Relaxed point defects in CaMg7Si8As16 (P1)

Each is one defect in a periodic cell, named by the atoms that it adds and removes. Nearby atoms may have rearranged, and its site needn't be the most stable one. Unless it was free, the lattice is the bulk crystal's, which may come from another functional.

Mg in place of one As atom (As31Ca2Mg15Si16, charge +1), relaxed in r2SCAN:
64
Lattice="9.4951 -8.3851 -0.0197 -0.3441 8.4065 9.5056 -0.396 -8.4235 9.5184" pbc="T T T"
As 2.275 -2.927 1.201
Si 7.286 -5.316 2.191
As 5.981 -7.285 2.464
Si 1.957 -1.068 2.687
As 9.331 -9.508 3.708
As 9.01 -5.065 3.808
Mg 5.015 -3.209 4.437
As 3.647 -0.943 4.379
Si 4.936 -7.574 4.613
As 3.697 -5.515 4.73
Si 9.041 -11.491 4.966
Mg 8.977 -7.309 5.145
As 1.606 -3.155 6.087
As 6.996 -11.421 6.229
As 6.645 -7.467 6.201
As 7.04 -3.028 6.239
Si 2.483 -5.247 6.731
Mg 2.557 -0.771 6.761
Si 2.57 3.317 6.791
As 1.043 -7.133 7.096
As 1.102 1.463 7.183
Si 6.599 -9.403 7.485
Mg 6.27 -5.266 7.464
Si 6.565 -1.034 7.464
Ca 0.059 -3.481 8.495
Ca -0.123 4.78 8.516
As 4.47 -9.581 8.551
As 3.961 -5.076 8.569
As 4.461 -1.155 8.558
As 4.064 3.333 8.616
As 8.39 -0.938 8.998
As 8.353 -9.386 9.053
Si -0.107 -7.308 9.223
Si -0.037 1.049 9.271
As 7.835 -5.677 9.506
As 7.948 -13.937 9.608
Si 4.106 -11.522 9.892
Mg 4.063 -7.321 9.899
Si 3.991 -3.104 9.854
Mg 3.917 1.048 9.979
As 1.836 -3.006 10.741
As 1.615 -7.534 10.868
As 1.531 0.884 11.008
Mg 7.047 -9.417 11.325
Mg 7.152 -0.954 11.345
As 5.769 -3.197 11.449
As 5.74 -11.69 11.589
Si 6.962 -5.234 11.597
As 5.678 -7.173 11.917
Mg 1.466 -5.18 12.168
Si 1.585 -1.164 12.232
Mg 1.562 3.206 12.27
As 8.874 -9.536 13.162
As 8.626 -5.078 13.252
Si 4.529 -7.411 13.937
Mg 4.909 -3.537 13.851
As 3.204 -5.463 14.197
Si 8.678 -11.44 14.5
Mg 8.454 -7.354 14.582
Mg 2.579 -0.83 14.597
As 6.107 -7.497 15.7
As 1.247 -2.931 15.801
Mg 6.006 -5.281 17.064
Mg 1.465 -1.058 17.892

Mg in place of one As atom (As31Ca2Mg15Si16, charge +3), loosely relaxed in r2SCAN:
64
Lattice="9.4951 -8.3851 -0.0197 -0.3441 8.4065 9.5056 -0.396 -8.4235 9.5184" pbc="T T T"
As 2.257 -2.934 1.222
Si 7.32 -5.301 2.171
As 5.998 -7.28 2.433
Si 1.95 -1.066 2.702
As 9.337 -9.503 3.761
As 8.993 -5.099 3.831
Mg 5.069 -3.217 4.443
As 3.682 -0.984 4.352
Si 4.794 -7.698 4.492
As 3.743 -5.543 4.767
Si 9.003 -11.488 4.994
Mg 8.808 -7.329 5.178
As 6.95 -11.487 6.202
As 6.448 -7.582 6.244
As 1.478 -3.18 6.25
As 7.052 -3.038 6.263
Si 2.44 -5.259 6.707
Mg 2.524 -0.781 6.663
Si 2.597 3.314 6.79
As 1.05 -7.147 7.116
As 1.093 1.482 7.081
Mg 6.059 -5.286 7.413
Si 6.551 -9.572 7.507
Si 6.603 -1.032 7.476
As 4.443 -1.122 8.488
Ca -0.13 4.801 8.495
As 4.074 3.325 8.636
As 4.554 -9.61 8.731
As 3.762 -5.022 8.688
Ca 0.773 -3.61 9.003
As 8.404 -0.911 9.019
As 8.631 -9.438 9.077
Si -0.029 1.173 9.145
Si -0.093 -7.276 9.228
As 7.738 -5.684 9.404
As 8.081 -13.798 9.624
Si 4.089 -2.995 9.863
Mg 3.967 1.033 9.938
Si 4.095 -11.564 9.977
Mg 4.067 -7.308 9.964
As 1.62 -7.538 10.877
As 1.502 0.99 10.908
Mg 6.997 -9.341 11.288
Si 0.623 -1.141 11.257
Mg 7.203 -0.94 11.365
As 5.822 -3.199 11.459
As 2.282 -2.801 11.495
As 5.797 -11.673 11.613
Si 7.004 -5.243 11.562
As 5.698 -7.148 11.95
Mg 1.473 -5.325 12.336
Mg 1.592 3.306 12.335
As 8.65 -5.044 13.224
As -0.493 -1.064 13.325
Mg 4.851 -3.494 13.839
Mg 2.286 -1.076 13.829
Si 4.559 -7.448 13.974
As 3.269 -5.501 14.239
Si 8.684 -11.499 14.513
Mg 8.411 -7.204 14.652
As 1.303 -2.934 15.723
As 6.098 -7.49 15.757
Mg 6.064 -5.258 17.13
Mg 1.585 -1.035 17.72

Mg in place of one As atom (As31Ca2Mg15Si16, charge +5), loosely relaxed in r2SCAN:
64
Lattice="9.4951 -8.3851 -0.0197 -0.3441 8.4065 9.5056 -0.396 -8.4235 9.5184" pbc="T T T"
As 2.3 -3.043 1.316
Si 7.374 -5.204 2.116
As 6.032 -7.131 2.326
Si 1.961 -1.123 2.647
As 9.344 -9.476 3.693
As 8.989 -5.066 3.825
Mg 5.068 -3.25 4.338
As 3.713 -0.951 4.299
Si 5.064 -7.517 4.433
As 3.765 -5.572 4.717
Si 9.03 -11.472 4.91
Mg 8.913 -7.302 5.147
As 1.661 -3.127 5.959
As 6.585 -7.564 6.211
As 7.011 -3.07 6.189
As 7.094 -11.483 6.285
Si 2.46 -5.251 6.636
Mg 2.495 -0.745 6.74
Si 2.44 3.224 6.813
As 0.97 -7.054 7.05
As 0.995 1.408 7.249
Mg 6.075 -5.289 7.338
Si 6.624 -1.055 7.346
Si 6.69 -9.501 7.522
As 4.469 -9.647 8.404
As 4.158 3.407 8.449
Ca 0.293 -3.533 8.51
As 4.523 -0.993 8.502
As 3.786 -5.061 8.596
As 8.383 -1.021 8.905
As 8.482 -9.416 9.048
Ca -0.222 4.633 8.952
Si -0.005 -7.434 9.21
Si 3.654 -2.908 9.366
Si -0.074 1.05 9.417
As 8.157 -13.948 9.623
As 7.33 -6.018 9.726
Mg 4.016 -7.443 9.84
Si 4.049 -11.514 9.867
Mg 3.939 1.204 9.899
As 1.65 -7.595 10.878
As 2.09 -2.991 11.02
As 1.625 0.966 11.052
Mg 7.389 -0.553 11.249
Mg 7.283 -9.485 11.372
As 5.777 -11.61 11.495
As 5.829 -7.202 11.719
Si 6.728 -4.931 11.814
Mg 1.359 -5.373 12.188
Si 1.641 -1.022 12.314
Mg 1.631 3.263 12.368
Mg 4.46 -3.457 12.536
As 8.629 -5.017 13.162
As -0.47 -1.165 13.343
As 3.539 -1.147 13.78
Si 4.468 -7.368 13.969
As 3.199 -5.378 14.182
Mg 8.452 -7.265 14.511
Si 8.733 -11.525 14.591
As 6.094 -7.485 15.634
Mg 4.059 -3.127 15.744
Mg 2.149 -0.733 16.105
As 1.019 -3.129 16.164
Mg 6.23 -5.329 17.111

Mg in place of one As atom (As31Ca2Mg15Si16, charge -1), relaxed in r2SCAN:
64
Lattice="9.4951 -8.3851 -0.0197 -0.3441 8.4065 9.5056 -0.396 -8.4235 9.5184" pbc="T T T"
As 2.252 -3.004 1.319
Si 7.364 -5.277 2.024
As 6.041 -7.233 2.278
Si 1.969 -1.128 2.706
As 9.342 -9.628 3.769
As 8.627 -5.161 4.004
As 3.709 -0.982 4.341
Si 4.923 -7.405 4.355
Mg 5.105 -3.228 4.388
As 3.628 -5.435 4.69
Si 9.008 -11.551 5.13
Mg 8.9 -7.47 5.2
As 6.494 -7.562 6.142
As 6.93 -11.442 6.269
As 7.012 -2.937 6.257
Mg 2.533 -0.99 6.651
Si 2.474 -5.275 6.759
As 1.244 -3.29 6.753
Si 2.52 3.131 6.787
As 1.11 -7.19 7.142
As 1.108 1.255 7.174
Mg 6.394 -5.277 7.421
Si 6.567 -0.922 7.438
Si 6.535 -9.474 7.523
As 4.455 -1.163 8.439
As 4.07 -5.154 8.485
As 4.415 -9.596 8.592
As 4.055 3.305 8.586
Ca -0.063 5.187 8.632
As 8.34 -9.352 9.061
As 8.18 -0.738 9.141
Si -0.028 -7.29 9.241
Si -0.077 1.105 9.244
As 7.973 -5.459 9.507
As 8.286 -13.658 9.576
Ca 0.797 -3.083 9.696
Si 3.96 -3.103 9.667
Si 4.001 -11.553 9.884
Mg 3.887 -7.327 9.945
Mg 3.855 0.992 9.881
As 1.523 -7.546 11.022
As 1.497 1.047 10.989
Mg 7.07 -9.419 11.361
As 5.731 -11.701 11.498
As 5.619 -3.292 11.498
Mg 7.066 -1.063 11.469
Si 6.947 -5.254 11.61
As 5.67 -7.221 11.865
Mg 2.776 -3.261 11.953
Si 1.392 -1.051 12.082
Mg 1.473 3.275 12.3
Mg 1.08 -5.415 12.408
As 8.845 -9.497 13.295
As 8.583 -5.109 13.338
As 3.23 -0.943 13.761
Si 4.541 -7.389 13.926
Mg 4.721 -3.209 14.062
As 3.176 -5.476 14.196
Si 8.637 -11.487 14.514
Mg 8.482 -7.335 14.707
As 6.106 -7.392 15.7
As 1.136 -3.216 15.776
Mg 2.276 -0.903 16.192
Mg 6.111 -5.214 17.184

Mg in place of one As atom (As31Ca2Mg15Si16, charge -3), loosely relaxed in r2SCAN:
64
Lattice="9.4951 -8.3851 -0.0197 -0.3441 8.4065 9.5056 -0.396 -8.4235 9.5184" pbc="T T T"
As 2.269 -2.963 1.589
Si 7.26 -5.303 2.115
As 6.057 -7.285 2.444
Si 1.916 -1.027 2.856
As 9.232 -9.518 3.792
As 8.792 -5.117 3.878
Mg 4.974 -3.077 4.302
Si 5.028 -7.445 4.569
As 3.563 -0.848 4.57
As 3.771 -5.47 4.816
Si 8.879 -11.511 5.049
Mg 8.822 -7.378 5.313
As 1.62 -3.235 5.931
As 6.904 -2.988 6.142
As 6.887 -11.402 6.403
As 6.508 -7.639 6.391
Si 2.514 3.237 6.652
Si 2.578 -5.234 6.836
Mg 2.357 -0.96 7.085
As 0.944 -6.974 7.198
As 1.167 1.389 7.195
Si 6.581 -1.005 7.397
Mg 6.424 -5.285 7.471
Si 6.439 -9.461 7.98
Ca -0.17 -3.85 8.174
As 4.092 -9.589 8.566
As 4.123 -5.115 8.609
As 4.541 -1.185 8.553
As 3.808 3.384 8.661
Ca 0.359 4.779 8.769
As 8.407 -1.06 8.947
As 0.036 -1.251 9.09
Si -0.117 -7.43 9.324
Si 0.315 1.021 9.425
As 7.754 -14.145 9.528
As 8.057 -5.734 9.511
Si 4.006 -3.088 9.866
Si 3.92 -11.451 9.957
Mg 3.841 -7.355 9.962
Mg 3.961 1.017 9.981
Mg 1.596 -2.692 10.658
Mg 7.411 -9.494 10.81
As 1.469 -7.482 11.084
Mg 7.144 -1.08 11.286
As 1.725 1.266 11.271
As 5.787 -11.606 11.451
Si 6.954 -5.329 11.549
As 5.744 -3.311 11.511
As 5.739 -7.347 11.79
Mg 1.22 -5.103 12.146
Si 1.584 -0.858 12.367
Mg 1.499 3.422 12.652
As 8.813 -9.426 13.226
As 8.497 -5.098 13.323
Si 4.546 -7.387 13.854
Mg 4.667 -3.142 13.922
As 3.243 -5.397 14.086
As 3.29 -0.887 14.057
Si 8.551 -11.438 14.448
Mg 8.384 -7.318 14.681
As 6.037 -7.419 15.694
As 1.047 -3.156 15.686
Mg 1.966 -0.8 16.259
Mg 5.748 -5.261 17.068

Mg in place of one As atom (As31Ca2Mg15Si16, charge +2, atomic moments summing to 0.4 μB), relaxed in r2SCAN:
64
Lattice="9.4951 -8.3851 -0.0197 -0.3441 8.4065 9.5056 -0.396 -8.4235 9.5184" pbc="T T T"
As 2.289 -2.934 1.205
Si 7.311 -5.33 2.173
As 5.978 -7.295 2.426
Si 1.965 -1.074 2.69
As 9.342 -9.505 3.719
As 9.026 -5.082 3.799
Mg 5.05 -3.2 4.408
As 3.658 -0.958 4.376
Si 4.857 -7.575 4.533
As 3.691 -5.492 4.718
Si 9.031 -11.485 4.974
Mg 8.919 -7.317 5.15
As 1.58 -3.158 6.122
As 6.982 -11.438 6.216
As 6.548 -7.507 6.164
As 7.049 -3.045 6.225
Si 2.483 -5.241 6.725
Mg 2.548 -0.767 6.737
Si 2.582 3.314 6.796
As 1.083 -7.163 7.063
As 1.088 1.473 7.157
Mg 6.215 -5.286 7.438
Si 6.579 -9.436 7.465
Si 6.59 -1.055 7.461
As 4.471 -1.159 8.525
Ca -0.106 4.725 8.503
As 4.473 -9.592 8.558
As 3.918 -5.079 8.6
Ca 0.135 -3.465 8.589
As 4.08 3.337 8.614
As 8.355 -9.38 9.02
As 8.407 -0.984 9.005
Si -0.084 -7.359 9.214
Si -0.067 1.066 9.23
As 7.784 -5.685 9.485
As 7.99 -13.962 9.586
Si 4.048 -3.082 9.842
Si 4.125 -11.524 9.901
Mg 4.099 -7.342 9.911
Mg 3.951 1.045 9.927
As 1.639 -7.55 10.857
As 1.938 -3.01 10.868
As 1.544 0.946 10.95
Mg 7.092 -9.396 11.317
Mg 7.173 -0.969 11.352
As 5.773 -3.199 11.471
As 5.792 -11.693 11.571
Si 6.961 -5.236 11.598
As 5.702 -7.186 11.936
Si 1.495 -1.087 12.111
Mg 1.493 -5.242 12.216
Mg 1.561 3.25 12.27
As 8.929 -9.502 13.248
As 8.635 -5.058 13.235
Si 4.541 -7.427 13.948
Mg 4.841 -3.469 13.868
As 3.228 -5.476 14.218
Si 8.704 -11.482 14.521
Mg 8.414 -7.272 14.609
Mg 2.268 -0.616 14.732
As 6.096 -7.508 15.726
As 1.266 -2.934 15.8
Mg 6.022 -5.275 17.066
Mg 1.47 -1.111 17.954

Mg in place of one As atom (As31Ca2Mg15Si16, charge +4, atomic moments summing to 0.5 μB), relaxed in r2SCAN:
64
Lattice="9.4951 -8.3851 -0.0197 -0.3441 8.4065 9.5056 -0.396 -8.4235 9.5184" pbc="T T T"
As 2.332 -3.028 1.386
Si 7.38 -5.198 2.099
As 6.031 -7.12 2.311
Si 1.985 -1.112 2.717
As 9.342 -9.52 3.722
As 8.973 -5.085 3.83
Mg 5.017 -3.223 4.305
Si 5.043 -7.504 4.412
As 3.683 -0.936 4.399
As 3.737 -5.574 4.725
Si 9.01 -11.527 4.924
Mg 8.915 -7.334 5.155
As 1.621 -3.187 6.001
As 6.999 -3.025 6.127
As 6.567 -7.556 6.188
As 7.074 -11.472 6.309
Si 2.457 -5.288 6.675
Mg 2.508 -0.796 6.739
Si 2.461 3.2 6.766
As 0.987 -7.103 7.08
As 1.038 1.376 7.22
Mg 6.2 -5.246 7.321
Si 6.617 -1.047 7.351
Si 6.661 -9.471 7.521
As 4.447 -9.635 8.406
Ca 0.199 -3.448 8.529
As 4.527 -1.044 8.529
As 4.133 3.418 8.457
As 3.898 -5.093 8.558
Ca -0.077 4.779 8.922
As 8.33 -0.987 8.958
As 8.405 -9.329 9.098
Si -0.017 -7.432 9.228
Si 3.663 -2.967 9.384
Si -0.058 1.116 9.361
As 8.155 -13.932 9.606
As 7.551 -5.768 9.574
Si 4.043 -11.5 9.873
Mg 3.985 -7.435 9.889
Mg 3.934 1.186 9.88
As 1.619 -7.596 10.917
As 2.066 -3.031 11.02
As 1.617 0.993 11.028
Mg 7.364 -0.587 11.306
Mg 7.209 -9.421 11.419
As 5.783 -11.613 11.481
Si 6.734 -5.077 11.732
As 5.709 -7.245 11.862
Mg 1.375 -5.383 12.245
Si 1.659 -1.012 12.267
Mg 1.583 3.258 12.4
Mg 4.494 -3.519 12.5
As 8.589 -5.074 13.176
As -0.445 -1.147 13.303
As 3.564 -1.162 13.729
Si 4.525 -7.383 13.904
As 3.251 -5.393 14.177
Si 8.714 -11.505 14.537
Mg 8.444 -7.288 14.558
As 6.098 -7.489 15.654
Mg 4.055 -3.141 15.712
As 1.037 -3.153 16.075
Mg 2.16 -0.757 16.074
Mg 6.196 -5.342 17.115

Mg in place of one As atom (As31Ca2Mg15Si16, charge -2, atomic moments summing to 0.3 μB), loosely relaxed in r2SCAN:
64
Lattice="9.4951 -8.3851 -0.0197 -0.3441 8.4065 9.5056 -0.396 -8.4235 9.5184" pbc="T T T"
As 2.253 -2.96 1.565
Si 7.263 -5.283 2.114
As 6.062 -7.272 2.423
Si 1.922 -1.021 2.838
As 9.24 -9.494 3.771
As 8.829 -5.083 3.86
Mg 4.964 -3.079 4.31
Si 5.022 -7.439 4.546
As 3.565 -0.843 4.552
As 3.764 -5.471 4.788
Si 8.889 -11.497 5.005
Mg 8.825 -7.362 5.304
As 1.642 -3.229 5.869
As 6.885 -3.009 6.175
As 6.904 -11.4 6.387
As 6.506 -7.641 6.361
Si 2.502 3.238 6.689
Si 2.572 -5.237 6.801
Mg 2.368 -0.964 7.036
As 0.93 -6.963 7.188
As 1.168 1.369 7.2
Si 6.546 -1.022 7.427
Mg 6.429 -5.314 7.482
Si 6.44 -9.455 7.956
Ca -0.161 -3.81 8.05
As 4.101 -9.613 8.55
As 4.111 -5.162 8.587
As 4.497 -1.219 8.573
As 3.824 3.369 8.676
Ca 0.3 4.819 8.758
As 8.383 -1.024 8.957
As -0.017 -1.273 9.066
Si -0.114 -7.406 9.318
Si 0.315 0.991 9.429
As 8.072 -5.758 9.511
As 7.866 -14.033 9.561
Si 4.015 -3.162 9.853
Si 3.919 -11.461 9.958
Mg 3.87 -7.396 9.953
Mg 3.95 1.007 9.981
Mg 1.642 -2.563 10.617
Mg 7.381 -9.488 10.816
As 1.494 -7.471 11.057
Mg 7.139 -1.07 11.29
As 1.722 1.186 11.284
As 5.779 -11.597 11.463
Si 6.956 -5.341 11.541
As 5.751 -3.319 11.495
As 5.741 -7.348 11.803
Mg 1.307 -5.18 12.305
Si 1.522 -0.891 12.47
Mg 1.494 3.393 12.611
As 8.761 -9.414 13.277
As 8.493 -5.101 13.313
Si 4.549 -7.388 13.864
Mg 4.697 -3.128 13.923
As 3.279 -5.382 14.137
As 3.296 -0.892 14.075
Si 8.53 -11.435 14.489
Mg 8.334 -7.294 14.714
As 5.991 -7.428 15.743
As 1.056 -3.148 15.681
Mg 1.958 -0.788 16.272
Mg 5.782 -5.248 17.112

Mg in place of one Si atom (As32Ca2Mg15Si15, charge -2), loosely relaxed in r2SCAN:
64
Lattice="9.4951 -8.3851 -0.0197 -0.3441 8.4065 9.5056 -0.396 -8.4235 9.5184" pbc="T T T"
As 2.264 -2.937 1.366
Si 7.323 -5.291 2.087
As 6.059 -7.262 2.34
Si 1.969 -1.03 2.741
As -0.148 -1.156 3.787
As 8.839 -5.121 3.88
As 3.723 -0.919 4.345
Si 4.933 -7.417 4.4
Mg 5.024 -3.212 4.427
As 3.656 -5.472 4.688
Si 9.028 -11.534 5.022
Mg 8.837 -7.384 5.19
As 6.946 -11.448 6.241
As 6.47 -7.52 6.207
As 1.541 -3.234 6.231
As 6.919 -2.971 6.304
Mg 2.622 -0.85 6.697
Si 2.503 -5.341 6.756
Si 2.476 3.15 6.792
As 1.02 -7.161 7.152
As 1.066 1.27 7.163
Si 6.531 -9.472 7.502
Si 6.5 -0.9 7.478
Mg 6.239 -5.28 7.597
As 4.442 -1.028 8.474
As 4.406 -9.618 8.567
As 3.883 -5.222 8.565
As 3.968 3.313 8.641
Ca 0.036 5.077 8.657
Ca 0.223 -3.392 8.766
As 8.275 -9.358 9.085
As 8.258 -0.855 9.067
Si -0.067 -7.345 9.273
Si -0.058 1.04 9.262
As 8.009 -13.889 9.541
As 8.026 -5.513 9.529
Si 4 -11.526 9.905
Mg 3.907 -7.382 9.915
Mg 4.021 -3.08 9.934
Mg 3.913 1.014 9.921
As 1.53 -7.442 11.035
As 1.53 0.894 11.015
As 1.759 -2.982 11.099
Mg 7.088 -9.429 11.417
Mg 7.145 -1.08 11.418
As 5.713 -11.698 11.546
As 5.87 -3.29 11.648
Si 7.044 -5.24 11.65
As 5.703 -7.188 11.847
Si 1.474 -1.095 12.318
Mg 1.565 3.222 12.256
Mg 1.365 -5.146 12.415
As 8.708 -5.129 13.303
As 8.851 -9.508 13.358
Si 4.579 -7.365 13.897
Mg 4.667 -3.206 13.89
As 3.285 -0.945 13.904
As 3.241 -5.453 14.255
Si 8.543 -11.508 14.568
Mg 8.492 -7.31 14.684
As 6.143 -7.41 15.655
As 1.109 -3.212 15.72
Mg 2.196 -0.875 16.252
Mg 5.946 -5.251 17.087

Mg in place of one Si atom (As32Ca2Mg15Si15, charge -1, atomic moments summing to 0.5 μB), relaxed in r2SCAN:
64
Lattice="9.4951 -8.3851 -0.0197 -0.3441 8.4065 9.5056 -0.396 -8.4235 9.5184" pbc="T T T"
As 2.257 -2.945 1.353
Si 7.326 -5.282 2.088
As 6.063 -7.254 2.346
Si 1.961 -1.04 2.729
As 9.336 -9.525 3.769
As 8.866 -5.124 3.867
As 3.717 -0.931 4.33
Si 4.948 -7.406 4.41
Mg 5.018 -3.215 4.44
As 3.651 -5.477 4.695
Si 9.024 -11.522 5.011
Mg 8.821 -7.368 5.206
As 6.958 -11.44 6.238
As 6.453 -7.504 6.24
As 1.553 -3.233 6.182
As 6.923 -2.985 6.312
Si 2.467 -5.353 6.739
Mg 2.584 -0.831 6.66
Si 2.483 3.149 6.813
As 0.999 -7.18 7.136
As 1.049 1.285 7.177
Si 6.54 -9.476 7.511
Si 6.509 -0.913 7.48
Mg 6.217 -5.268 7.626
As 4.414 -0.953 8.433
As 4.417 -9.62 8.581
As 3.814 -5.217 8.583
As 4.006 3.32 8.629
Ca 0.016 5.067 8.645
Ca 0.27 -3.406 8.723
As 8.295 -9.38 9.089
As 8.243 -0.859 9.087
Si -0.075 -7.349 9.267
Si -0.068 1.033 9.276
As 8.028 -13.875 9.546
As 8.005 -5.524 9.54
Mg 4.051 -3.033 9.826
Si 4.006 -11.535 9.911
Mg 3.916 -7.397 9.921
Mg 3.919 1.056 9.939
As 1.53 -7.455 11.019
As 1.53 0.914 11.027
As 1.761 -2.99 11.151
Mg 7.061 -9.434 11.391
Mg 7.125 -1.07 11.438
As 5.706 -11.698 11.565
Si 7.01 -5.238 11.649
As 5.811 -3.287 11.625
As 5.692 -7.192 11.854
Mg 1.547 3.244 12.275
Mg 1.41 -5.207 12.447
Si 1.529 -1.048 12.351
As 8.856 -9.556 13.309
As 8.673 -5.115 13.296
Si 4.578 -7.386 13.907
Mg 4.675 -3.209 13.913
As 3.311 -0.941 13.933
As 3.266 -5.465 14.284
Si 8.566 -11.529 14.577
Mg 8.516 -7.329 14.63
As 6.175 -7.444 15.637
As 1.128 -3.211 15.728
Mg 2.202 -0.878 16.281
Mg 5.983 -5.259 17.065

Si in place of one Ca atom (As32CaMg14Si17, charge +2), relaxed in r2SCAN:
64
Lattice="9.4951 -8.3851 -0.0197 -0.3441 8.4065 9.5056 -0.396 -8.4235 9.5184" pbc="T T T"
As 2.227 -3.021 1.314
Si 7.35 -5.314 2.085
As 6.037 -7.234 2.392
Si 1.893 -1.024 2.709
As 9.295 -9.542 3.76
As 8.971 -5.107 3.828
Mg 4.947 -3.217 4.271
As 3.697 -0.894 4.259
Si 4.891 -7.423 4.441
As 3.611 -5.47 4.744
Si 9.052 -11.502 5.053
Mg 8.842 -7.352 5.171
As 6.822 -3.035 6.098
As 6.46 -7.476 6.206
As 7.012 -11.408 6.324
As 1.485 -3.204 6.395
Mg 2.684 -0.913 6.683
Si 2.486 -5.275 6.822
Si 2.476 3.13 6.835
As 1.064 -7.171 7.103
As 1.153 1.205 7.099
Si 6.517 -1.135 7.431
Si 6.511 -9.389 7.523
Mg 6.355 -5.201 7.499
As 4.36 -9.607 8.503
As 4.019 -5.141 8.625
As 4.468 -1.207 8.588
As 4.021 3.256 8.601
Ca -0.228 -3.216 8.728
As 8.312 -1.1 9.098
Si 0.136 5.236 9.083
As 8.116 -9.004 9.212
Si 0.029 -7.472 9.208
Si 0.084 1.181 9.194
As 8.252 -5.171 9.413
As 8.011 -14.105 9.521
Si 4.025 -11.558 9.775
Mg 3.96 -7.418 9.936
Si 4.005 -3.153 9.883
Mg 3.942 1.007 9.967
As 1.854 -2.992 10.826
As 1.569 -7.497 10.975
As 1.561 0.932 11.023
As 5.722 -11.714 11.434
Mg 7.072 -1.035 11.45
Mg 7.072 -9.425 11.553
Si 7.049 -5.136 11.558
As 5.701 -3.243 11.551
As 5.76 -7.146 11.83
Si 1.578 -1.114 12.221
Mg 1.449 -5.177 12.262
Mg 1.458 3.159 12.371
As 8.565 -5.095 13.351
As -0.506 -1.236 13.367
Si 4.542 -7.3 13.883
As 3.305 -1.015 13.864
Mg 4.737 -3.212 13.974
As 3.199 -5.348 14.257
Si 8.543 -11.559 14.627
Mg 8.444 -7.38 14.656
As 6.072 -7.543 15.711
Mg 2.137 -0.951 16.185
As 0.764 -3.277 16.404
Mg 5.987 -5.309 17.055

Si in place of one Ca atom (As32CaMg14Si17, charge +1, atomic moments summing to 0.5 μB), loosely relaxed in r2SCAN:
64
Lattice="9.4951 -8.3851 -0.0197 -0.3441 8.4065 9.5056 -0.396 -8.4235 9.5184" pbc="T T T"
As 2.23 -3.023 1.315
Si 7.336 -5.273 2.12
As 6.073 -7.252 2.381
Si 1.888 -1.017 2.672
As 9.288 -9.541 3.723
As 8.947 -5.106 3.872
Mg 4.91 -3.196 4.318
As 3.662 -0.866 4.258
Si 4.929 -7.442 4.437
As 3.636 -5.496 4.725
Si 9.04 -11.512 4.999
Mg 8.845 -7.375 5.183
As 6.813 -2.999 6.137
As 6.468 -7.5 6.232
As 1.565 -3.189 6.206
As 7.01 -11.43 6.28
Mg 2.67 -0.876 6.681
Si 2.497 -5.267 6.785
Si 2.454 3.145 6.872
As 1.06 -7.125 7.124
As 1.131 1.21 7.143
Si 6.496 -1.07 7.448
Si 6.52 -9.438 7.529
Mg 6.392 -5.205 7.521
As 4.365 -9.634 8.503
As 4.023 -5.132 8.598
Ca -0.049 -3.255 8.602
As 4.429 -1.189 8.591
As 4.023 3.254 8.625
As 8.346 -0.982 9.004
Si 0.069 5.219 9.131
As 8.131 -9.198 9.227
Si -0.021 -7.354 9.219
Si 0.025 1.051 9.226
As 8.275 -5.304 9.422
As 8.032 -13.93 9.569
Si 4.026 -11.562 9.821
Mg 3.953 -7.416 9.908
Si 4.02 -3.153 9.877
Mg 3.93 1.008 9.994
As 1.873 -3.006 10.833
As 1.564 -7.46 10.961
As 1.543 0.89 11.038
Mg 7.12 -1.033 11.344
As 5.693 -11.692 11.506
Si 7.057 -5.195 11.511
As 5.748 -3.261 11.51
Mg 7.063 -9.432 11.58
As 5.727 -7.141 11.831
Si 1.588 -1.138 12.249
Mg 1.419 -5.173 12.288
Mg 1.476 3.157 12.346
As 8.575 -5.114 13.308
As -0.507 -1.233 13.393
Si 4.517 -7.283 13.887
Mg 4.738 -3.215 13.929
As 3.303 -1.015 13.909
As 3.176 -5.331 14.274
Si 8.54 -11.555 14.67
Mg 8.449 -7.363 14.668
As 6.06 -7.498 15.702
Mg 2.088 -0.969 16.228
As 0.735 -3.294 16.44
Mg 5.999 -5.281 17.087

Si in place of one Mg atom (As32Ca2Mg13Si17, charge +2), loosely relaxed in r2SCAN:
64
Lattice="9.4951 -8.3851 -0.0197 -0.3441 8.4065 9.5056 -0.396 -8.4235 9.5184" pbc="T T T"
As 2.244 -2.994 1.438
Si 7.337 -5.296 2.065
As 6.027 -7.224 2.306
Si 1.982 -1.097 2.779
As 9.315 -9.509 3.759
As 8.921 -5.138 3.804
Si 4.944 -7.398 4.383
Mg 5.04 -3.231 4.415
As 3.682 -0.978 4.414
As 3.652 -5.47 4.775
Si 8.938 -11.497 5.039
Mg 8.913 -7.347 5.219
As 1.545 -3.237 6.134
As 6.505 -7.477 6.157
As 6.98 -3.038 6.236
As 6.888 -11.386 6.321
Si 2.437 -5.339 6.792
Mg 2.555 -0.885 6.758
Si 2.511 3.186 6.803
As 1.004 -7.166 7.127
As 1.123 1.304 7.22
Si 6.515 -9.336 7.544
Mg 6.384 -5.29 7.536
Si 6.539 -1.068 7.49
Ca 0.044 -3.316 8.594
As 4.415 -1.307 8.557
As 4.034 3.423 8.609
Ca 0.151 5.066 8.616
As 4.318 -9.42 8.66
As 3.993 -5.278 8.69
As 8.265 -9.259 9.098
As 8.284 -0.909 9.093
Si -0.051 -7.374 9.219
Si -0.029 1.103 9.306
As 8.049 -5.451 9.533
As 8.08 -13.911 9.553
Mg 3.893 1.037 9.888
Si 3.977 -11.489 10.003
Si 3.859 -7.376 10.012
Si 4.01 -3.179 9.981
As 1.857 -2.968 10.88
As 1.643 -7.465 10.995
As 1.562 0.974 11.052
Mg 7.125 -9.482 11.403
Mg 7.103 -1.015 11.407
As 5.745 -11.688 11.557
Si 6.932 -5.247 11.551
As 5.724 -3.267 11.586
As 5.577 -7.254 11.775
Si 1.596 -1.051 12.259
Mg 1.445 -5.103 12.367
Mg 1.438 3.238 12.431
As 8.947 -9.549 13.269
As 8.467 -5.128 13.345
Si 4.478 -7.422 13.926
As 3.337 -0.949 13.888
Mg 4.633 -3.228 13.966
As 3.244 -5.468 14.255
Si 8.623 -11.539 14.51
Mg 8.417 -7.387 14.682
As 6.035 -7.525 15.706
As 1.181 -3.195 15.653
Mg 2.17 -0.843 16.195
Mg 6.003 -5.283 17.085
